Relaxed structures from a DFT study of one Sn atom on free-standing monolayer 1H-TaS2 with O in place of one S of the upper face

They can include metastable forms and reference structures, such as a clean host or a free molecule. Learned potentials proposed many of the starting structures, and made any amorphous part.

A slab (OS31SnTa16), relaxed in rev-vdW-DF2:
49
Lattice="13.3021 0 0 -6.6511 11.52 0 0 0 17" pbc="T T F"
S -6.648 11.517 6.176
S 9.938 0.006 6.346
S 1.689 2.876 6.337
S 11.613 2.911 6.34
S 5.007 8.621 6.336
S 3.327 0.019 6.373
S 6.651 0.011 6.37
S 4.982 2.888 6.421
S 8.302 2.889 6.374
S 3.344 5.747 6.378
S -0.003 5.773 6.365
S 6.644 5.76 6.428
S 9.966 5.752 6.372
S -1.654 8.638 6.351
S 1.649 8.638 6.359
S 8.297 8.63 6.367
Ta 1.585 0.943 7.848
Ta 11.686 0.938 7.765
Ta 6.631 9.674 7.847
Ta 8.298 0.992 7.936
Ta 0.033 3.823 7.888
Ta 9.947 3.834 7.936
Ta -1.684 6.726 7.929
Ta 1.689 6.713 7.924
Ta -3.307 9.583 7.914
Ta -0.008 9.613 7.929
Ta 3.352 9.569 7.889
Ta 5.015 0.944 7.957
Ta 3.293 3.841 7.958
Ta 6.681 3.816 7.984
Ta 8.346 6.717 7.958
Ta 4.966 6.752 7.958
O 13.268 0.018 8.953
S 3.239 0.013 9.455
S -1.606 2.829 9.466
S 1.625 2.816 9.486
S 4.963 2.879 9.516
S 8.33 2.872 9.539
S -3.314 5.748 9.52
S 0.003 5.745 9.467
S 3.322 5.76 9.521
S 6.64 5.782 9.511
S -1.664 8.643 9.501
S 1.676 8.646 9.475
S 5.026 8.707 9.487
S 8.258 8.711 9.46
S 0.014 11.514 9.521
S 3.4 11.496 9.46
Sn 12.279 0.585 10.824

A slab (OS31SnTa16), relaxed in rev-vdW-DF2:
49
Lattice="13.3021 0 0 -6.6511 11.52 0 0 0 17" pbc="T T F"
S 13.266 0.013 6.178
S 3.338 0.022 6.324
S 9.955 0.025 6.341
S 11.587 2.879 6.329
S -0.015 5.78 6.34
S 8.267 8.627 6.34
S 6.622 0.029 6.391
S 1.658 2.922 6.355
S 4.98 2.893 6.382
S 8.282 2.892 6.44
S 3.308 5.77 6.378
S 6.631 5.771 6.403
S 9.922 5.767 6.391
S -1.682 8.645 6.38
S 1.647 8.637 6.352
S 4.974 8.636 6.377
Ta 1.607 0.929 7.763
Ta 11.675 0.948 7.842
Ta 4.957 0.991 7.94
Ta -0.08 3.856 7.888
Ta 3.343 3.853 7.937
Ta -1.672 6.68 7.924
Ta 1.631 6.723 7.931
Ta -3.39 9.614 7.884
Ta 0.016 9.608 7.929
Ta 3.287 9.631 7.913
Ta 6.654 9.691 7.851
Ta 8.327 0.924 7.96
Ta 10.01 3.843 7.961
Ta 6.595 3.864 7.986
Ta 4.961 6.71 7.958
Ta 8.283 6.749 7.959
O 0.003 0.038 8.951
S 1.578 2.837 9.448
S -1.71 8.653 9.45
S 6.609 0.012 9.504
S 10.05 0.015 9.484
S 11.66 2.815 9.491
S 4.954 2.879 9.537
S 8.303 2.884 9.503
S -0.023 5.75 9.495
S 3.287 5.766 9.516
S 6.633 5.794 9.537
S 9.943 5.779 9.511
S 1.656 8.644 9.502
S 5.013 8.714 9.453
S 8.249 8.713 9.483
S -3.425 11.508 9.478
Sn 0.972 0.62 10.822

A slab (OS31SnTa16), relaxed in rev-vdW-DF2:
49
Lattice="13.3021 0 0 -6.6511 11.52 0 0 0 17" pbc="T T F"
S 6.658 11.482 6.173
S 1.7 2.876 6.317
S -1.641 8.606 6.339
S 5.014 8.597 6.341
S 8.295 8.589 6.343
S 11.615 2.848 6.352
S 5.003 2.868 6.387
S 8.324 2.856 6.396
S 0.005 5.74 6.375
S 3.352 5.716 6.373
S 6.655 5.729 6.432
S 9.968 5.713 6.373
S 1.663 8.615 6.363
S -3.284 11.496 6.357
S 0.012 11.497 6.37
S 3.324 11.508 6.38
Ta 1.616 0.926 7.764
Ta 6.662 9.642 7.842
Ta 11.744 0.903 7.855
Ta 5.031 0.957 7.934
Ta 0.009 3.768 7.885
Ta 3.339 3.801 7.938
Ta -1.689 6.701 7.92
Ta 1.705 6.688 7.927
Ta -3.323 9.517 7.885
Ta 3.36 9.545 7.909
Ta -0.006 9.574 7.927
Ta 8.298 0.942 7.955
Ta 6.668 3.778 7.983
Ta 9.984 3.809 7.956
Ta 4.967 6.72 7.957
Ta 8.355 6.707 7.958
O -6.602 11.502 8.958
S -3.393 11.462 9.443
S 3.408 11.501 9.448
S 1.618 2.798 9.487
S 8.345 2.845 9.537
S 11.677 2.789 9.473
S 4.979 2.852 9.526
S -0.003 5.712 9.452
S 3.329 5.716 9.518
S 9.992 5.725 9.523
S 6.658 5.75 9.505
S -1.669 8.613 9.488
S 1.674 8.622 9.484
S 5.052 8.682 9.481
S 8.276 8.682 9.475
S -0.001 11.48 9.517
Sn 1.048 0.526 10.827

A slab (OS31SnTa16), relaxed in rev-vdW-DF2:
49
Lattice="13.3021 0 0 -6.6511 11.52 0 0 0 17" pbc="T T F"
Sn 11.512 1.029 6.008
S -6.595 11.488 7.551
S 3.33 0.021 7.825
S 6.645 0.008 7.821
S 9.938 0.001 7.823
S 1.696 2.882 7.781
S 8.3 2.889 7.83
S 11.618 2.914 7.817
S -0.003 5.77 7.827
S 3.333 5.754 7.816
S 9.965 5.759 7.823
S -1.658 8.639 7.802
S 1.652 8.64 7.821
S 5.002 8.611 7.781
S 8.296 8.627 7.819
S 4.979 2.892 7.857
S 6.637 5.761 7.864
Ta 11.752 0.899 9.334
Ta 1.588 0.957 9.324
Ta 6.619 9.663 9.322
Ta 5.013 0.956 9.407
Ta 8.262 0.993 9.413
Ta 0.052 3.822 9.363
Ta 6.671 3.822 9.421
Ta 3.293 3.856 9.397
Ta 9.926 3.864 9.412
Ta -1.681 6.733 9.386
Ta 1.691 6.712 9.386
Ta 4.953 6.744 9.398
Ta 8.334 6.712 9.407
Ta -3.317 9.589 9.368
Ta -0.013 9.608 9.386
Ta 3.363 9.555 9.364
O -6.636 11.508 10.286
S 3.249 0.012 10.91
S 10.033 0.014 10.872
S 1.639 2.817 10.939
S 11.655 2.823 10.876
S -0.008 5.748 10.927
S 1.668 8.654 10.933
S 5.032 8.695 10.94
S 8.264 8.703 10.915
S 4.958 2.883 10.959
S 8.324 2.876 10.992
S -3.319 5.768 10.978
S 3.316 5.762 10.972
S 6.635 5.783 10.954
S -1.671 8.647 10.955
S -0.006 11.508 10.98

A slab (OS31SnTa16), relaxed in rev-vdW-DF2:
49
Lattice="13.3021 0 0 -6.6511 11.52 0 0 0 17" pbc="T T F"
Sn -4.783 10.46 5.999
S 0 0.001 7.557
S 6.657 0.009 7.81
S 9.96 0.028 7.832
S 1.678 2.876 7.826
S 8.312 2.883 7.835
S 11.601 2.883 7.816
S 9.969 5.745 7.808
S -0.009 5.77 7.843
S 3.33 5.752 7.834
S -1.666 8.646 7.815
S 1.645 8.646 7.829
S 4.999 8.633 7.825
S 8.274 8.623 7.831
S 3.318 0.04 7.851
S 4.983 2.891 7.865
S 6.641 5.757 7.88
Ta 11.69 0.946 9.344
Ta 1.54 0.943 9.365
Ta 5.072 0.971 9.422
Ta 8.273 0.97 9.405
Ta -0.015 3.81 9.371
Ta 6.681 3.806 9.432
Ta 3.318 3.851 9.422
Ta 9.956 3.862 9.401
Ta -1.708 6.723 9.391
Ta 1.689 6.722 9.395
Ta 4.963 6.728 9.422
Ta 8.358 6.666 9.42
Ta -3.311 9.576 9.401
Ta -0.013 9.629 9.394
Ta 3.331 9.606 9.376
Ta 6.617 9.706 9.358
O 13.268 0.007 10.305
S 3.265 0.03 10.884
S 10.025 0.022 10.921
S 1.632 2.833 10.946
S 11.637 2.829 10.931
S -0.012 5.754 10.928
S 1.656 8.653 10.945
S 5.017 8.697 10.945
S 8.251 8.679 10.895
S 4.97 2.883 10.983
S 8.335 2.872 10.99
S -3.314 5.753 10.997
S 3.308 5.764 10.992
S 6.643 5.772 10.968
S -1.667 8.645 10.96
S 0.009 11.508 11

A slab (OS31SnTa16), relaxed in rev-vdW-DF2:
49
Lattice="13.3021 0 0 -6.6511 11.52 0 0 0 17" pbc="T T F"
Sn 0.03 2.144 6
S 13.296 0.001 7.558
S 3.327 0.011 7.816
S 6.63 0.004 7.842
S 9.968 0.007 7.821
S 11.591 2.848 7.817
S 0 5.748 7.809
S 6.65 5.746 7.823
S 3.326 5.76 7.828
S 9.945 5.762 7.819
S -1.671 8.629 7.848
S 1.654 8.613 7.82
S 4.99 8.614 7.841
S 8.293 8.599 7.79
S 1.687 2.843 7.867
S 4.992 2.864 7.851
S 8.297 2.872 7.893
Ta 6.685 9.624 9.34
Ta 1.593 0.835 9.369
Ta 8.308 0.913 9.424
Ta 11.699 0.881 9.355
Ta 4.972 0.955 9.42
Ta -0.037 3.856 9.397
Ta 3.398 3.886 9.427
Ta 6.609 3.876 9.433
Ta 9.968 3.891 9.424
Ta -1.677 6.665 9.388
Ta 1.661 6.695 9.397
Ta 4.999 6.662 9.407
Ta 8.292 6.708 9.395
Ta -3.391 9.601 9.364
Ta 0.028 9.599 9.395
Ta 3.311 9.597 9.38
O 6.61 11.481 10.287
S 1.644 2.813 10.873
S 11.632 2.8 10.902
S -1.692 8.637 10.915
S 5.018 8.674 10.913
S 8.264 8.659 10.944
S 3.384 11.514 10.949
S 4.978 2.855 11
S 8.31 2.866 10.959
S -0.007 5.747 10.964
S 3.311 5.777 10.989
S 6.657 5.775 11
S 9.956 5.78 10.982
S 1.662 8.622 10.959
S -3.384 11.51 10.953
S -0.025 11.501 10.983

A slab (OS31SnTa16), relaxed in rev-vdW-DF2:
49
Lattice="13.3021 0 0 -6.6511 11.52 0 0 0 17" pbc="T T F"
Sn -0.028 2.161 5.998
S -0.003 0.01 7.554
S 3.329 0.021 7.825
S 6.655 0.016 7.826
S 9.971 0.027 7.833
S 1.696 2.858 7.828
S -0.007 5.763 7.818
S 3.34 5.769 7.803
S 6.645 5.767 7.839
S 9.963 5.771 7.802
S -1.657 8.632 7.821
S 1.655 8.637 7.838
S 4.999 8.618 7.806
S 8.299 8.621 7.821
S 4.993 2.884 7.878
S 8.31 2.88 7.863
S 11.605 2.86 7.856
Ta 6.64 9.649 9.332
Ta 1.587 0.879 9.355
Ta 5.007 0.94 9.418
Ta 11.728 0.863 9.373
Ta 8.3 0.956 9.422
Ta 0.017 3.861 9.401
Ta 3.346 3.91 9.417
Ta 6.673 3.878 9.431
Ta 9.922 3.923 9.423
Ta -1.69 6.705 9.391
Ta 1.688 6.686 9.388
Ta 4.971 6.708 9.396
Ta 8.329 6.689 9.399
Ta -3.329 9.597 9.371
Ta -0.013 9.627 9.391
Ta 3.359 9.601 9.37
O 6.659 11.491 10.307
S 3.263 0.006 10.936
S 10.026 0.008 10.944
S 1.66 2.814 10.894
S 11.633 2.824 10.881
S -1.671 8.641 10.945
S 1.668 8.644 10.927
S 5.031 8.68 10.93
S 8.267 8.685 10.916
S 4.977 2.878 10.964
S 8.321 2.874 10.984
S -3.326 5.79 11.002
S -0.008 5.767 10.951
S 3.323 5.784 10.994
S 6.642 5.796 10.978
S 0.001 11.511 10.994

A slab (OS31SnTa16), relaxed in rev-vdW-DF2:
49
Lattice="13.3021 0 0 -6.6511 11.52 0 0 0 17" pbc="T T F"
S 0.001 0.007 6.173
S 3.326 0.037 6.344
S 1.68 2.875 6.344
S -1.655 8.634 6.341
S 4.976 8.606 6.321
S 6.652 0.027 6.371
S 9.958 0.033 6.352
S 4.984 2.886 6.428
S 8.307 2.879 6.398
S 11.615 2.882 6.377
S 6.636 5.748 6.386
S -0.009 5.769 6.363
S 3.342 5.755 6.371
S 9.967 5.756 6.369
S 1.649 8.641 6.373
S 8.32 8.611 6.354
Ta 1.597 0.923 7.843
Ta 6.626 9.654 7.765
Ta 11.709 0.894 7.854
Ta 0.027 3.834 7.907
Ta -1.678 6.731 7.926
Ta 1.681 6.698 7.927
Ta 4.995 6.721 7.937
Ta 8.305 6.68 7.933
Ta -3.292 9.633 7.884
Ta -0.025 9.631 7.92
Ta 3.353 9.624 7.886
Ta 4.989 0.929 7.957
Ta 8.309 0.961 7.956
Ta 3.287 3.857 7.956
Ta 6.675 3.851 7.982
Ta 9.954 3.86 7.955
O 6.657 11.483 8.96
S 11.664 2.812 9.449
S -5.005 8.722 9.445
S 3.238 0.007 9.473
S 6.653 0 9.525
S 10.041 0.009 9.473
S 1.627 2.801 9.477
S 4.966 2.874 9.507
S 8.327 2.866 9.534
S -3.325 5.776 9.517
S -0.01 5.756 9.482
S 3.33 5.775 9.519
S 6.639 5.778 9.525
S -1.676 8.654 9.483
S 1.668 8.661 9.455
S 5.003 8.716 9.485
Sn 6.686 10.343 10.828

A slab (OS31SnTa16), relaxed in rev-vdW-DF2:
49
Lattice="13.3021 0 0 -6.6511 11.52 0 0 0 17" pbc="T T F"
Sn 6.63 9.456 6.003
S -0.003 0.061 7.549
S 3.343 0.034 7.774
S 6.638 0.02 7.828
S 9.957 0.029 7.769
S 1.674 2.877 7.835
S 4.99 2.874 7.848
S 11.626 2.869 7.807
S 6.65 5.746 7.825
S 0.008 5.768 7.796
S 3.323 5.755 7.827
S 9.963 5.757 7.837
S -1.661 8.639 7.841
S 1.66 8.63 7.811
S 4.969 8.61 7.832
S 8.328 8.607 7.809
S 8.305 2.879 7.877
Ta 1.628 0.891 9.326
Ta 11.663 0.905 9.317
Ta 6.661 9.727 9.337
Ta 4.967 0.945 9.395
Ta 8.34 0.906 9.399
Ta 10.018 3.846 9.411
Ta -0.022 3.859 9.372
Ta 3.34 3.859 9.41
Ta 6.63 3.868 9.421
Ta 4.993 6.65 9.413
Ta -1.636 6.678 9.389
Ta 1.654 6.713 9.389
Ta 8.298 6.676 9.411
Ta 0.039 9.621 9.387
Ta -3.334 9.658 9.359
Ta 3.29 9.662 9.365
O -0.013 0.034 10.276
S 3.258 0.016 10.942
S 10.049 0.015 10.947
S 1.629 2.813 10.908
S 11.676 2.801 10.927
S 8.321 2.867 10.943
S -1.685 8.65 10.912
S 1.679 8.64 10.947
S 5.02 8.688 10.866
S 8.269 8.688 10.884
S 6.635 0.006 10.96
S 4.973 2.859 10.969
S -3.327 5.769 10.968
S 0.008 5.753 10.969
S 3.308 5.766 10.978
S 6.652 5.776 10.997

A slab (OS31SnTa16), relaxed in rev-vdW-DF2:
49
Lattice="13.3021 0 0 -6.6511 11.52 0 0 0 17" pbc="T T F"
S -0.104 0.361 6.238
S 6.91 5.58 6.218
S 3.04 5.64 6.294
S -4.743 8.445 6.353
S 3.385 0.035 6.528
S 5.035 2.831 6.539
S -3.168 5.7 6.525
S 8.397 2.773 6.591
S -1.639 2.944 6.641
S 1.642 2.925 6.563
S -0.008 5.824 6.567
S -1.593 8.66 6.628
S 0.061 11.516 6.649
S 1.735 8.74 6.79
S 3.391 11.409 6.824
S 4.776 8.487 7.152
Ta 5.002 6.188 7.404
Sn 7.161 10.025 7.626
Ta 8.464 6.603 8
Ta 1.723 1.041 8.102
Ta 3.383 3.794 8.084
Ta 6.728 3.808 8.077
Ta 1.622 6.724 8.14
Ta -3.272 9.673 8.129
Ta 5.003 0.939 8.167
Ta 11.696 1.069 8.221
Ta 9.957 3.875 8.165
Ta 0.035 3.962 8.17
Ta -1.632 6.753 8.178
Ta 8.305 0.96 8.26
Ta -0.026 9.66 8.259
Ta 3.239 9.689 8.648
O 0.027 0.547 9.066
Ta 5.952 8.221 9.29
S 3.453 5.848 9.449
S 6.537 5.866 9.454
S 3.279 0.034 9.717
S 5.023 2.911 9.673
S 8.3 2.939 9.746
S -1.629 3.004 9.74
S 1.705 2.958 9.696
S -3.319 5.776 9.707
S 8.347 8.451 9.699
S 6.625 0.051 9.813
S 0.037 5.813 9.766
S -1.707 8.655 9.753
S 10.022 0.25 9.903
S 1.542 8.567 9.901
S 4.578 9.169 10.781

A slab (OS31SnTa16), relaxed in rev-vdW-DF2:
49
Lattice="13.3021 0 0 -6.6511 11.52 0 0 0 17" pbc="T T F"
S -0.207 0.538 6.051
S -4.646 8.263 6.107
S 6.833 5.572 6.344
S 3.384 0.066 6.432
S 3.166 5.753 6.441
S 5.027 2.831 6.546
S 1.673 2.965 6.527
S -3.183 5.694 6.536
S -1.685 2.996 6.632
S 0.04 5.84 6.591
S -1.526 8.659 6.567
S 0.089 11.496 6.643
S 8.387 2.784 6.66
S 1.866 8.739 6.853
S 3.371 11.419 6.892
Sn 7.303 10.023 6.98
S 5.086 8.698 7.416
Ta 5.078 6.301 7.722
Ta 1.631 1.007 7.993
Ta 8.423 6.609 7.995
Ta -3.279 9.634 7.973
Ta 5.008 0.942 8.118
Ta 3.363 3.826 8.084
Ta 6.669 3.805 8.142
Ta 0.023 3.942 8.144
Ta 11.726 1.087 8.199
Ta 9.948 3.914 8.207
Ta 1.667 6.731 8.208
Ta -1.626 6.765 8.157
Ta 0.008 9.63 8.249
Ta 8.27 0.957 8.309
Ta 3.256 9.694 8.753
O -0.039 0.291 8.944
S 8.269 8.618 9.531
S 1.679 2.86 9.637
S 3.42 5.8 9.601
Ta 5.983 8.128 9.598
S -3.44 11.508 9.57
S 4.966 2.851 9.681
S -1.632 2.984 9.746
S -3.341 5.846 9.716
S 6.643 5.798 9.658
S -1.756 8.693 9.691
S 6.571 0.014 9.81
S 8.292 2.93 9.786
S 0 5.797 9.756
S 10.042 0.288 9.933
S 1.521 8.564 9.954
S 4.522 9.196 10.949
